Relaxed structures: InBSeF4

In InBSeF4, every Se atom was replaced by S or Te. Each began in the structure of InBSeF4, and the atoms and the lattice relaxed within its symmetry.

InBSF4 (F-43m), held on the lattice of InBSeF4, relaxed in PBE (Quantum ESPRESSO):
{"group": "F-43m", "cell": {"a": 7.406}, "sites": [["B", "4d", 0.25, 0.25, 0.75], ["F", "16e", 0.1401, 0.1401, 0.8599], ["In", "4c", 0.25, 0.25, 0.25], ["S", "4b", 0, 0, 0.5]]}
